Relaxed crystal structures

KInS2 (C2/c), relaxed in r2SCAN:
{"group": "C2/c", "cell": {"a": 11.081, "b": 11.08, "c": 15.066, "beta": 100.67}, "sites": [["K", "8f", 0.4655, 0.1882, 0.1174], ["K", "8f", 0.2168, 0.0613, 0.6186], ["In", "8f", 0.3997, 0.1881, 0.8452], ["In", "8f", 0.148, 0.0638, 0.3457], ["S", "4e", 0, 0.929, 0.25], ["S", "4e", 0, 0.4469, 0.25], ["S", "8f", 0.2016, 0.437, 0.0544], ["S", "8f", 0.2591, 0.1881, 0.2506], ["S", "8f", 0.4511, 0.3126, 0.5526]]}

MgCdS2 (P3m1), relaxed in r2SCAN:
{"group": "P3m1", "cell": {"a": 4.092, "c": 6.628}, "sites": [["Cd", "1b", "1/3", "2/3", 0], ["S", "1b", "1/3", "2/3", 0.3843], ["Mg", "1c", "2/3", "1/3", 0.4938], ["S", "1c", "2/3", "1/3", 0.864]]}

LiInS2 (Pmc21), relaxed in r2SCAN:
{"group": "Pmc2_1", "cell": {"a": 3.975, "b": 7.035, "c": 6.527}, "sites": [["In", "2a", 0, 0.337, 0], ["Li", "2b", 0.5, 0.8333, -0.0014], ["S", "2a", 0, 0.3305, 0.3797], ["S", "2b", 0.5, 0.8374, 0.3731]]}

NaInS2 (Pmc21), relaxed in r2SCAN:
{"group": "Pmc2_1", "cell": {"a": 4.027, "b": 7.886, "c": 6.77}, "sites": [["In", "2a", 0, 0.3522, 0], ["Na", "2b", 0.5, 0.8422, -0.0061], ["S", "2a", 0, 0.3598, 0.3651], ["S", "2b", 0.5, 0.8149, 0.4016]]}

KTlS2 (I-42d), relaxed in HSE06:
{"group": "I-42d", "cell": {"a": 7.267, "c": 9.33}, "sites": [["K", "4a", 0, 0, 0], ["Tl", "4b", 0, 0, 0.5], ["S", "8d", 0.3185, 0.25, 0.125]]}

LiInS2 (Cmmm), relaxed in PBEsol:
{"group": "Cmmm", "cell": {"a": 9.869, "b": 9.656, "c": 3.967}, "sites": [["In", "4g", 0.1715, 0, 0], ["Li", "4j", 0, 0.3238, 0.5], ["S", "4i", 0, 0.1883, 0], ["S", "4h", 0.3187, 0, 0.5]]}

LiInS2 (Pmc21), relaxed in PBEsol:
{"group": "Pmc2_1", "cell": {"a": 3.951, "b": 6.995, "c": 6.485}, "sites": [["In", "2a", 0, 0.3374, 0], ["Li", "2b", 0.5, 0.833, -0.0012], ["S", "2a", 0, 0.329, 0.3809], ["S", "2b", 0.5, 0.839, 0.3724]]}

LiInS2 (Cmmm), relaxed in r2SCAN:
{"group": "Cmmm", "cell": {"a": 9.945, "b": 9.67, "c": 3.993}, "sites": [["In", "4g", 0.1709, 0, 0], ["Li", "4j", 0, 0.3254, 0.5], ["S", "4i", 0, 0.1885, 0], ["S", "4h", 0.3163, 0, 0.5]]}
